Relaxed structures: amorphous SiO2/HfO2 with an oxide layer of 50% Dy and 50% Te

Each slab has the added oxide between SiO2 below and HfO2 above. Learned potentials melted, quenched and relaxed it. DFT then relaxed only its middle, for up to 12 steps.

A slab (Dy4Hf24O110Si24Te4), relaxed in r2SCAN:
166
Lattice="10.5 0 0 0 10.5 0 0 0 30" pbc="T T F"
O 4.412 6.795 5.464
O 7.144 5.593 5.565
O 6.762 8.245 5.603
O 9.366 8.758 5.612
O 7.743 0.365 5.798
O 1.712 7.989 5.794
O 9.973 4.476 6.046
O 1.966 5.513 6
Si 6.051 6.814 5.979
Si 2.872 6.86 6.184
Si 7.913 9.271 6.192
O 7.751 3.126 6.343
Si 8.308 4.665 6.369
Si 0.274 8.526 6.432
O 5.55 1.588 6.473
Si 7.18 1.645 6.673
Si 0.908 4.649 6.905
O 0.64 10.018 6.923
O 3.124 0.401 7.024
O 1.903 3.441 7.428
Si 4.538 0.977 7.591
O 5.881 6.712 7.591
O 10.245 7.582 7.631
O 8.402 5.485 7.766
O 3.268 7.054 7.762
O 7.734 9.245 7.841
Si 1.796 0.036 7.894
O 4.245 4.676 7.966
O 7.498 1.3 8.251
O 0.429 5.288 8.338
Si 4.544 6.226 8.348
Si 3.195 3.532 8.44
Si 9.655 6.299 8.416
O 5.365 10.351 8.441
O 4.045 2.17 8.549
O 1.057 1.199 8.788
Si 6.973 10.341 8.8
O 2.264 9.379 8.939
O 2.526 3.35 9.877
O 9.263 6.71 9.908
O 4.497 6.202 9.968
Si 1.634 2.003 10.171
O 7.065 10.073 10.373
Si 2.05 9.725 10.507
O 0.47 9.611 10.809
O 2.47 0.777 10.861
O 0.731 2.806 11.285
O 2.854 8.649 11.343
O 2.315 5.301 11.389
Si 3.91 5.622 11.387
Si 9.332 6.421 11.499
O 10.263 5.15 11.771
Si 1.121 4.311 11.939
O 4.723 4.312 11.871
Si 7.263 10.013 12.001
O 7.857 6.061 12.061
O 9.835 7.758 12.245
Si 10.182 9.322 12.175
O 8.871 10.261 12.166
O 4.25 6.822 12.433
O 6.851 8.534 12.563
Si 3.224 8.047 12.786
O 6.644 0.661 12.918
Te 5.022 2.769 13.029
O 6.708 3.383 13.386
O 1.482 4.043 13.498
Te 6.853 6.857 13.503
O 0.534 9.813 13.452
O 2.044 7.409 13.636
O 3.946 9.245 13.596
Dy 8.256 1.935 14.035
O 9.687 3.372 14.608
O 4.228 3.202 14.684
O 8.205 7.141 14.711
Si 0.538 4.175 14.835
Si 0.026 9.883 15.001
O 9.004 10.426 15.021
O 0.248 5.757 15.142
Si 4.361 9.194 15.165
O 5.656 8.168 15.271
Hf 1.941 6.933 15.566
O 1.054 0.476 15.714
O 4.887 0.057 15.781
O 3.58 5.798 15.83
O 0.249 8.469 15.753
O 7.142 1.908 15.888
Dy 7.031 10.013 16.015
O 3.177 8.508 16.058
O 1.382 3.734 16.192
O 6.064 4.708 16.382
Hf 4.223 4.011 16.512
Dy 9.365 6.924 16.627
Dy 5.487 6.856 17.106
Te 1.974 0.011 17.318
Hf 7.287 3.203 17.331
O 7.432 7.961 17.298
O 9.33 2.338 17.357
O 1.14 6.701 17.504
O 2.114 1.847 17.93
Hf 0.295 3.643 17.915
O 9.079 4.902 17.855
O 5.291 2.787 18.003
O 7.747 10.428 17.966
O 0.302 10.154 18.212
O 3.959 5.378 18.299
O 5.35 8.53 18.73
O 6.632 5.441 18.812
Hf 9.157 1.109 18.966
Hf 2.191 6.391 19.149
O 9.119 7.424 19.105
O 7.499 2.214 19.165
O 2.404 8.666 19.197
Hf 7.398 8.909 19.213
O 1.475 4.511 19.314
O 0.205 2.326 19.553
O 3.794 0.588 19.805
Te 8.267 5.807 19.798
Hf 5.54 1.876 19.932
Hf 2.248 1.913 19.987
Hf 4.891 5.025 20.115
Hf 0.373 8.964 20.061
O 9.04 9.889 20.103
O 3.777 3.254 20.244
Hf 4.163 8.977 20.199
O 3.903 6.861 20.393
O 6.243 10.43 20.477
O 0.988 7.107 20.613
O 7.029 7.144 20.595
O 1.333 0.135 20.669
O 6.273 3.661 20.709
O 10.365 1.847 22.234
O 10.364 5.346 22.234
O 10.363 8.846 22.234
O 5.111 1.848 22.259
O 5.11 5.347 22.257
O 5.11 8.847 22.258
O 2.393 1.84 22.444
O 7.638 1.849 22.442
O 2.392 5.342 22.441
O 7.637 5.347 22.443
O 2.393 8.843 22.444
O 7.635 8.848 22.445
Hf 1.278 0.092 22.722
Hf 6.523 0.098 22.739
Hf 1.278 3.591 22.72
Hf 6.523 3.597 22.74
Hf 1.278 7.093 22.72
Hf 6.523 7.096 22.74
Hf 3.858 1.841 23.841
Hf 9.115 1.847 23.822
Hf 3.857 5.341 23.839
Hf 9.115 5.345 23.822
Hf 3.858 8.841 23.841
Hf 9.114 8.846 23.822
O 5.153 0.095 24.214
O 10.406 0.096 24.19
O 5.154 3.595 24.216
O 10.409 3.593 24.19
O 5.154 7.093 24.215
O 10.407 7.097 24.189
O 2.71 0.091 24.262
O 7.967 0.099 24.257
O 2.71 3.592 24.257
O 7.969 3.598 24.258
O 2.71 7.091 24.258
O 7.968 7.096 24.256

A slab (Dy4Hf24O110Si24Te4), relaxed in r2SCAN:
166
Lattice="10.5 0 0 0 10.5 0 0 0 30" pbc="T T F"
O 4.008 6.889 5.435
O 0.987 2.714 5.573
O 1.86 5.415 5.561
O 1.375 8.033 5.619
O 0.278 0.039 5.766
O 5.607 4.732 5.806
O 6.736 7.254 5.82
Si 2.464 6.873 6.032
O 9.162 8.438 5.973
Si 5.41 6.345 6.129
O 5.872 1.86 6.156
Si 0.933 4.253 6.195
O 9.908 4.815 6.3
Si 0.179 8.973 6.272
Si 1.073 1.298 6.425
O 6.916 9.828 6.419
O 2.594 0.757 6.646
Si 6.163 3.413 6.623
O 7.766 3.491 6.641
Si 7.649 8.38 6.611
Si 6.219 0.589 7.153
Si 8.824 4.387 7.441
O 1.383 4.031 7.724
O 5.21 6.527 7.728
O 2.664 7.051 7.652
O 4.829 0.07 7.849
O 0.377 8.959 7.871
O 0.527 1.597 7.955
Si 3.307 0.58 8.101
O 5.564 3.476 8.123
O 8.032 5.595 8.121
O 7.77 8.082 8.221
O 7.292 1.156 8.265
Si 3.836 6.4 8.579
O 3.392 2.081 8.723
Si 0.557 3.048 8.703
O 9.531 3.603 8.681
O 3.46 4.846 8.702
Si 4.21 3.451 8.987
O 2.446 10.055 9.063
Si 7.938 6.807 9.187
Si 1.016 9.333 9.312
Si 7.163 1.193 9.882
O 4.069 7.021 10.029
O 9.233 6.964 10.121
O 0.129 10.395 10.127
O 6.701 6.66 10.229
O 1.07 3.027 10.269
O 1.107 8.031 10.302
O 7.839 2.563 10.386
O 4.952 3.646 10.393
O 8.026 10.439 10.422
O 5.742 1.125 10.731
O 0.758 5.461 10.762
Si 0.113 6.915 10.961
Si 5.34 6.9 11.03
Si 9.442 0.01 11.201
Si 1.315 4.13 11.491
O 2.901 4.383 11.654
Si 4.451 4.154 11.812
Si 8.43 2.563 11.901
O 9.633 1.451 11.95
O 5.215 8.129 12.033
O 5.098 5.641 12.127
O 9.392 9.301 12.233
Si 5.723 1.584 12.316
O 8.843 4.021 12.286
O 10.375 6.957 12.59
O 7.241 1.864 12.817
O 4.89 2.929 12.756
O 0.965 3.912 13.073
O 5.046 0.389 13.158
Dy 8.887 5.532 13.716
Hf 4.272 7.56 13.699
Te 10.363 8.697 13.891
O 2.793 6.343 14.114
O 3.328 9.204 14.141
O 8.517 7.801 14.158
Si 4.086 0.083 14.424
O 2.974 1.319 14.491
O 7.054 4.816 14.586
Te 7.282 9.243 14.609
Te 1.031 1.37 14.659
Hf 1.85 4.774 14.841
O 5.869 7.852 14.804
O 9.273 10.138 14.764
O 3.558 3.908 15.243
O 10.298 5.45 15.289
Te 5.67 5.184 15.737
O 4.899 0.229 15.808
O 1.059 2.881 15.789
O 0.078 8.042 15.772
O 1.099 0.176 16.032
Dy 4.053 2.206 16.462
O 7.493 9.361 16.461
O 5.878 3.549 16.773
O 1.699 5.208 16.966
O 6.651 6.215 16.979
Hf 0.101 6.383 17.041
Dy 9.731 9.942 17.031
Hf 0.956 3.279 18.004
O 2.646 2.09 18.072
O 9.829 4.825 18.145
O 10.242 1.654 18.154
O 9.919 8.073 18.198
Dy 6.066 9.985 18.167
O 4.537 8.352 18.285
O 5.183 1.565 18.437
O 4.49 5.082 18.478
Hf 5.799 6.773 18.741
O 8.168 10.443 18.764
Hf 5.907 3.517 18.897
O 7.059 8.193 19.321
O 7.738 2.931 19.477
O 6.931 5.258 19.536
O 1.841 3.894 19.634
O 2.188 6.936 19.628
O 2.352 10.251 19.644
Hf 3.565 1.312 19.832
Hf 9.13 1.421 19.814
Hf 8.832 4.761 19.93
Hf 8.936 8.493 19.89
Hf 3.32 8.561 19.922
Hf 3.161 5.255 19.995
O 4.822 10.223 20.341
O 4.59 3.211 20.407
O 9.587 6.61 20.41
O 10.036 3.19 20.457
O 4.68 6.792 20.485
O 9.988 10.153 20.478
O 3.495 1.444 22.069
O 8.745 1.447 22.058
O 3.495 4.943 22.07
O 8.749 4.949 22.055
O 3.491 8.451 22.07
O 8.745 8.458 22.055
O 0.777 1.448 22.261
O 6.023 1.445 22.263
O 0.777 4.945 22.257
O 6.023 4.948 22.256
O 0.774 8.45 22.262
O 6.021 8.448 22.257
Hf 4.91 3.196 22.55
Hf 10.162 3.196 22.54
Hf 10.164 6.697 22.539
Hf 10.161 10.2 22.543
Hf 4.909 6.697 22.55
Hf 4.907 10.197 22.553
Hf 7.5 1.446 23.646
Hf 7.499 4.948 23.64
Hf 7.498 8.448 23.642
Hf 2.247 1.445 23.655
Hf 2.246 4.943 23.653
Hf 2.245 8.447 23.656
O 3.543 3.192 24.026
O 8.794 3.199 24.011
O 3.544 6.695 24.026
O 8.796 6.7 24.008
O 3.542 10.196 24.031
O 8.794 10.2 24.018
O 1.099 3.197 24.077
O 6.354 3.2 24.071
O 1.101 6.694 24.071
O 6.355 6.699 24.07
O 1.099 10.198 24.077
O 6.353 10.195 24.075

A slab (Dy4Hf24O110Si24Te4), relaxed in r2SCAN:
166
Lattice="10.5 0 0 0 10.5 0 0 0 30" pbc="T T F"
O 7.545 0.778 5.383
O 10.329 0.141 5.499
O 1.851 8.677 5.611
O 4.796 1.503 5.727
O 2.401 5.958 5.829
O 2.276 0.732 5.877
O 6.737 3.185 5.895
Si 8.825 0.057 6.112
Si 6.364 1.635 6.14
O 4.416 7.71 6.112
O 8.548 8.969 6.107
Si 1.202 10.078 6.205
O 6.147 5.694 6.307
Si 2.773 7.508 6.265
O 2.776 3.269 6.387
Si 3.366 1.736 6.494
O 0.393 4.509 6.843
Si 2.027 4.667 6.797
Si 6.69 4.343 7.008
O 9.346 6.672 7.048
Si 5.548 6.995 7.069
Si 8.456 7.984 7.373
O 8.913 0.657 7.644
O 8.212 4.478 7.551
O 6.854 7.806 7.581
O 6.475 1.238 7.723
Si 9.656 5.201 7.659
O 0.888 9.844 7.795
O 2.497 7.604 7.864
O 3.584 1.217 8.01
O 5.593 3.934 8.15
O 2.55 5.073 8.285
O 4.798 6.534 8.429
Si 7.773 1.135 8.706
O 9.142 8.653 8.677
Si 3.217 6.475 8.775
Si 0.05 9.358 9.097
O 10.115 5.268 9.206
O 7.782 2.598 9.361
Si 6.345 3.407 9.513
Si 4.026 1.483 9.568
O 7.274 0.018 9.784
O 0.821 8.291 10.016
O 10.297 0.156 10.05
O 5.318 2.348 10.075
O 4.539 0.043 10.152
O 2.847 2.385 10.232
O 10.207 2.731 10.234
O 3.035 7.017 10.292
O 6.869 4.646 10.394
Si 10.377 4.322 10.524
Si 6.017 10.183 10.795
O 1.401 4.447 11.032
O 4.102 4.74 11.03
Si 10.233 1.367 11.101
Si 1.906 7.897 11.145
Si 2.88 3.74 11.206
O 5.988 8.65 11.288
Te 5.276 6.71 11.437
O 9.227 4.734 11.639
Si 7.619 4.583 11.849
O 2.565 9.078 11.945
O 8.886 1.175 11.984
O 6.296 0.636 12.12
O 0.915 1.42 12.189
O 1.243 6.837 12.201
O 7.237 3.156 12.539
O 6.835 5.831 12.584
Si 7.495 1.563 12.694
O 2.919 3.093 12.729
O 4.426 7.113 12.992
Si 1.908 2.002 13.316
Si 0.683 6.915 13.699
O 9.646 7.412 13.742
Dy 3.379 8.987 13.954
O 2.562 0.702 14.081
O 7.612 1.194 14.299
O 1.108 2.615 14.623
O 0.493 5.532 14.591
O 1.633 7.863 14.652
O 7.768 4.804 14.993
Te 6.142 5.738 15.029
Te 8.313 10.031 14.993
O 7.219 7.324 15.226
Hf 9.129 6.349 15.377
O 4.546 8.088 15.509
Hf 1.245 0.827 15.735
O 9.81 0.359 15.763
Dy 1.166 4.236 16.326
O 2.327 9.771 16.348
O 9.981 7.859 16.461
O 7.202 9.952 16.469
Hf 1.371 7.946 16.835
O 9.823 5.183 16.949
O 2.358 6.033 16.94
O 6.079 5.817 16.963
Dy 5.856 8.171 16.974
O 1.709 1.933 17.243
O 1.208 9.318 18.515
Dy 2.753 0.375 18.576
O 4.827 9.601 18.597
O 4.709 1.619 18.721
O 1.077 4.335 18.714
O 0.896 6.899 18.74
O 4.51 7.013 18.674
O 7.979 7.035 18.655
O 4.441 4.442 18.794
O 7.927 4.414 18.845
Hf 9.672 5.691 18.904
Hf 2.768 5.754 18.968
Te 6.219 0.516 19.069
Hf 6.22 5.681 19.053
O 9.758 2.066 19.934
O 2.603 1.992 20.116
Hf 4.406 3.112 20.25
Hf 0.945 8.375 20.241
Hf 0.952 3.092 20.274
Hf 8.165 3.136 20.334
Hf 4.441 8.305 20.28
O 6.457 1.948 20.382
Hf 8.165 8.206 20.367
O 2.726 7.179 20.451
O 6.251 7.22 20.505
O 9.74 7.066 20.551
O 6.297 9.809 20.638
O 2.756 4.465 20.744
O 6.16 4.455 20.747
O 9.769 4.505 20.727
O 9.669 9.588 20.679
O 2.816 9.71 20.663
O 0.996 3.33 22.389
O 4.497 3.329 22.387
O 7.999 3.331 22.385
O 0.989 8.581 22.382
O 4.498 8.579 22.382
O 8.008 8.581 22.382
O 0.996 0.608 22.576
O 4.497 0.605 22.578
O 7.999 0.608 22.573
O 0.994 5.856 22.578
O 4.495 5.854 22.579
O 7.996 5.857 22.574
Hf 2.743 4.74 22.872
Hf 6.247 4.741 22.869
Hf 9.744 4.739 22.869
Hf 2.744 9.994 22.865
Hf 6.249 9.992 22.863
Hf 9.747 9.989 22.867
Hf 0.996 2.074 23.971
Hf 4.497 2.076 23.968
Hf 7.999 2.075 23.967
Hf 0.993 7.328 23.966
Hf 4.496 7.327 23.965
Hf 7.998 7.327 23.965
O 2.747 3.37 24.344
O 6.248 3.369 24.34
O 9.742 3.367 24.343
O 2.743 8.62 24.333
O 6.249 8.62 24.333
O 9.747 8.619 24.345
O 2.746 0.928 24.392
O 6.248 0.927 24.391
O 9.746 0.924 24.394
O 2.745 6.181 24.394
O 6.247 6.179 24.392
O 9.743 6.175 24.394

A slab (Dy4Hf24O110Si24Te4), relaxed in r2SCAN:
166
Lattice="10.5 0 0 0 10.5 0 0 0 30" pbc="T T F"
O 3.939 5.173 5.49
O 6.318 6.711 5.468
O 8.316 8.392 5.646
O 1.421 1.264 5.721
O 9.181 1.003 5.787
O 1.202 4.577 5.786
O 3.978 0.631 5.922
O 0.269 9.429 5.922
O 8.992 4.563 5.984
O 10.44 6.802 5.994
O 5.67 9.144 5.954
O 6.534 1.057 6.146
Si 5.37 5.598 6.159
Si 6.825 8.054 6.229
Si 0.126 0.5 6.305
O 6.305 4.277 6.316
Si 2.709 4.539 6.378
Si 9.786 8.22 6.352
Si 10.389 5.257 6.467
Si 5.329 0.082 6.597
Si 2.78 1.459 6.59
O 3.137 3.019 6.675
Si 7.97 1.132 6.869
Si 7.769 4.099 6.974
O 8.038 2.604 7.504
O 4.993 6.322 7.56
O 2.613 5.385 7.762
O 0.086 0.824 7.917
O 7.034 8.044 7.858
O 9.595 8.329 7.968
O 8.042 10.459 7.981
O 2.591 0.856 8.091
O 10.423 5.112 8.101
O 5.168 0.045 8.22
O 7.86 4.992 8.324
Si 8.206 8.943 8.546
Si 3.793 6.082 8.603
Si 1.27 0.757 9.018
Si 9.235 4.966 9.193
O 3.2 7.497 9.241
O 1.311 9.645 9.448
O 4.19 4.98 9.707
Si 5.155 10.154 9.8
Si 2.548 8.775 10.062
O 8.462 8.898 10.117
O 9.351 3.703 10.169
O 9.21 6.312 10.155
O 1.235 1.749 10.264
O 5.835 8.729 10.318
O 3.644 9.95 10.292
O 5.818 0.952 10.466
Si 8.881 7.623 11.046
Si 4.724 4.817 11.209
O 5.651 3.503 11.333
O 5.378 6.254 11.538
O 2.088 8.283 11.535
Si 6.234 1.995 11.613
O 7.835 2.098 11.624
Si 6.002 7.746 11.62
Si 8.963 3.273 11.699
Si 0.999 1.56 11.865
O 7.551 7.45 11.97
O 10.054 8.078 12.038
O 0.693 0.013 12.16
O 10.291 2.522 12.295
O 3.473 4.609 12.25
Si 0.892 8.909 12.466
O 2.323 2.05 12.698
O 8.513 4.449 12.655
O 5.267 8.518 12.848
O 5.618 1.427 12.985
Te 3.183 3.419 13.723
O 1.178 8.734 14.011
O 1.777 4.398 14.333
Si 5.623 0.846 14.517
Te 4.403 8.394 14.54
O 4.321 10.267 14.64
Dy 8.322 4.882 14.752
O 6.916 10.454 14.852
Te 9.748 1.548 15.175
O 5.308 2.085 15.449
O 8.282 2.746 15.457
O 5.933 7.966 15.508
O 10.028 5.807 15.553
Dy 0.174 7.963 15.744
O 6.641 5.157 16.015
O 0.372 2.742 16.056
O 9.521 10.401 16.149
O 1.888 6.692 16.203
Hf 1.146 4.727 16.349
Hf 7.467 9.546 16.588
O 8.504 7.726 16.67
Dy 6.5 2.923 17.011
O 2.784 4.069 17.152
Hf 6.146 6.653 17.345
O 7.37 0.847 17.463
O 4.28 6.338 17.497
O 6.261 8.728 17.945
O 0.479 8.257 17.988
Hf 2.48 7.155 18.102
O 3.36 8.908 18.128
O 8.671 4.946 18.29
O 0.596 5.69 18.328
O 4.836 2.369 18.413
Hf 9.33 6.964 18.44
O 5.988 4.8 18.542
O 10.193 1.89 18.636
Hf 3.883 4.211 18.825
O 8.847 9.274 18.995
Hf 8.553 0.877 19.097
O 7.367 6.805 19.226
O 7.428 2.762 19.325
O 2.921 5.79 19.607
Te 7.504 4.722 19.756
O 2.13 3.477 19.862
O 1.745 0.108 19.953
Hf 0.274 9.145 20.006
Hf 3.401 9.252 20.04
O 1.885 7.914 20.141
Hf 5.63 1.901 20.19
Hf 0.847 1.98 20.18
Dy 6.728 8.745 20.208
O 7.047 0.408 20.323
Hf 1.083 5.272 20.277
O 9.911 7.177 20.453
O 4.73 7.849 20.579
O 4.46 0.358 20.693
O 9.856 0.416 20.741
O 4.783 3.688 20.69
O 10.175 3.832 20.696
O 0.701 2.093 22.324
O 5.951 2.094 22.326
O 0.702 5.603 22.322
O 5.952 5.599 22.326
O 0.703 9.1 22.323
O 5.952 9.1 22.326
O 3.424 2.103 22.52
O 8.674 2.104 22.52
O 3.424 5.603 22.521
O 8.673 5.603 22.518
O 3.424 9.102 22.519
O 8.675 9.101 22.519
Hf 4.54 0.352 22.809
Hf 9.79 0.353 22.807
Hf 4.538 3.853 22.812
Hf 9.787 3.854 22.809
Hf 4.539 7.354 22.809
Hf 9.79 7.353 22.807
Hf 1.954 2.1 23.908
Hf 7.204 2.1 23.91
Hf 1.953 5.602 23.908
Hf 7.204 5.602 23.91
Hf 1.954 9.101 23.908
Hf 7.205 9.101 23.91
O 0.66 0.352 24.28
O 3.101 0.352 24.333
O 5.911 0.353 24.282
O 8.352 0.351 24.332
O 0.661 3.854 24.278
O 3.101 3.852 24.336
O 5.911 3.852 24.284
O 8.352 3.853 24.336
O 0.66 7.354 24.28
O 3.101 7.352 24.334
O 5.911 7.356 24.282
O 8.353 7.35 24.334

A slab (Dy4Hf24O110Si24Te4), relaxed in r2SCAN:
166
Lattice="10.5 0 0 0 10.5 0 0 0 30" pbc="T T F"
O 1.486 5.811 5.346
O 1.448 0.438 5.64
O 2.027 2.975 5.602
O 0.643 8.482 5.703
O 9.312 0.175 6.021
O 3.98 1.221 6.017
O 10.128 4.132 6.099
Si 1.259 4.335 6.06
O 6.756 0.891 6.183
Si 2.407 1.551 6.336
Si 1.515 7.2 6.255
O 5.111 9.277 6.264
Si 0.287 9.986 6.262
O 3.102 7.544 6.469
Si 5.26 0.381 6.588
Si 8.188 0.898 6.995
Si 4.492 8.036 7.147
O 8.543 2.497 7.322
O 7.865 5.227 7.276
O 5.612 6.841 7.343
Si 9.067 4.085 7.354
O 1.867 4.511 7.563
O 0.76 6.857 7.661
O 0.387 9.993 7.885
O 2.063 1.444 7.966
Si 6.961 6.324 8.141
O 5.217 0.581 8.189
O 8.077 10.421 8.34
Si 0.943 5.465 8.483
O 10.018 4.666 8.605
O 7.754 7.709 8.574
O 4.125 8.691 8.604
Si 0.948 0.635 8.886
O 10.212 1.631 9.241
Si 7.727 9.168 9.329
Si 4.861 9.972 9.297
O 6.64 5.436 9.456
O 1.725 5.701 9.855
O 6.236 9.399 9.922
O 8.301 3.278 10.017
O 1.393 0.024 10.288
Si 9.752 2.602 10.449
O 4.078 0.205 10.496
Si 7.198 4.383 10.568
O 1.09 8.02 10.671
O 8.667 9.184 10.653
O 0.706 3.299 10.839
O 5.771 3.789 11.171
Si 1.67 6.602 11.192
Si 1.222 9.405 11.447
O 8.014 5.11 11.713
O 9.373 1.787 11.799
O 3.19 4.163 11.805
Si 3.467 0.422 11.965
Si 1.873 3.188 11.971
O 2.978 6.891 12.037
O 2.515 1.717 12.091
O 0.556 5.905 12.168
Si 4.742 4.261 12.334
Si 8.894 9.142 12.275
O 2.555 9.646 12.375
O 10.48 9.533 12.457
O 6.93 2.013 12.868
Si 8.434 1.448 13.049
O 8.407 7.832 13.015
O 4.667 0.557 13.059
O 5.213 5.639 13.059
O 8.207 10.358 13.123
O 1.112 3.601 13.356
Dy 7.586 5.956 13.482
O 4.762 3.172 13.613
Si 0.647 5.152 13.584
Si 5.562 1.759 13.654
Dy 3.507 6.807 14.068
O 9.699 5.304 14.332
O 9.083 2.056 14.406
O 1.693 5.803 14.625
O 7.296 4.184 14.927
O 1.024 8.243 15.053
O 5.85 1.498 15.253
O 4.534 8.262 15.47
Te 8.918 3.561 15.671
Te 0.476 9.848 15.752
O 4.919 5.73 15.948
Te 6.035 7.345 16.098
Dy 0.146 6.567 16.305
Dy 5.564 3.694 16.385
Te 4.964 0.376 16.67
O 7.771 2.51 16.793
O 8.594 5.649 16.806
O 9.601 9.04 16.787
O 6.656 9.258 16.764
O 3.963 2.081 16.882
O 1.896 9.915 16.997
O 1.41 5.192 17.268
O 6.248 7.002 18.023
O 6.18 0.949 18.102
Hf 7.971 9.251 18.262
O 6.535 4.014 18.43
O 1.093 7.571 18.384
O 3.955 4.119 18.504
O 3.899 0.19 18.586
O 8.899 0.512 18.637
Hf 2.89 2.204 18.693
O 9.095 3.926 18.72
Hf 7.89 5.661 18.694
O 3.639 7.477 18.667
O 8.834 7.502 18.718
Hf 7.848 2.302 18.803
Hf 2.451 5.665 18.786
Hf 2.405 9.165 18.854
O 1.429 0.868 19.145
O 1.59 3.545 19.348
O 6.401 9.2 19.72
Hf 5.158 7.452 20.005
Hf 5.298 0.398 20.091
Hf 5.261 4.088 20.085
Hf 10.384 7.509 20.078
Hf 10.308 0.359 20.16
Hf 10.426 4.11 20.186
O 6.4 5.812 20.241
O 6.472 2.182 20.309
O 1.09 5.837 20.291
O 3.91 2.169 20.438
O 1.097 9.172 20.363
O 9.096 5.74 20.537
O 9.38 2.213 20.558
O 3.902 5.693 20.582
O 3.937 9.218 20.597
O 9.097 9.233 20.562
O 5.061 0.466 22.23
O 10.307 0.476 22.218
O 5.064 3.969 22.228
O 10.309 3.973 22.222
O 5.065 7.461 22.233
O 10.312 7.47 22.223
O 2.534 0.461 22.414
O 7.78 0.476 22.422
O 2.534 3.961 22.416
O 7.782 3.978 22.427
O 2.538 7.46 22.421
O 7.782 7.473 22.425
Hf 3.65 2.213 22.707
Hf 8.896 2.225 22.707
Hf 3.652 5.709 22.711
Hf 8.898 5.725 22.711
Hf 3.65 9.212 22.712
Hf 8.895 9.225 22.705
Hf 1.06 0.464 23.802
Hf 6.312 0.471 23.816
Hf 1.062 3.961 23.805
Hf 6.311 3.971 23.818
Hf 1.062 7.462 23.806
Hf 6.313 7.468 23.82
O 2.209 2.21 24.229
O 5.017 2.221 24.185
O 7.46 2.222 24.238
O 10.268 2.221 24.178
O 2.207 5.708 24.23
O 5.014 5.713 24.193
O 7.46 5.725 24.244
O 10.266 5.719 24.184
O 2.205 9.211 24.23
O 5.014 9.218 24.191
O 7.457 9.222 24.235
O 10.265 9.225 24.176
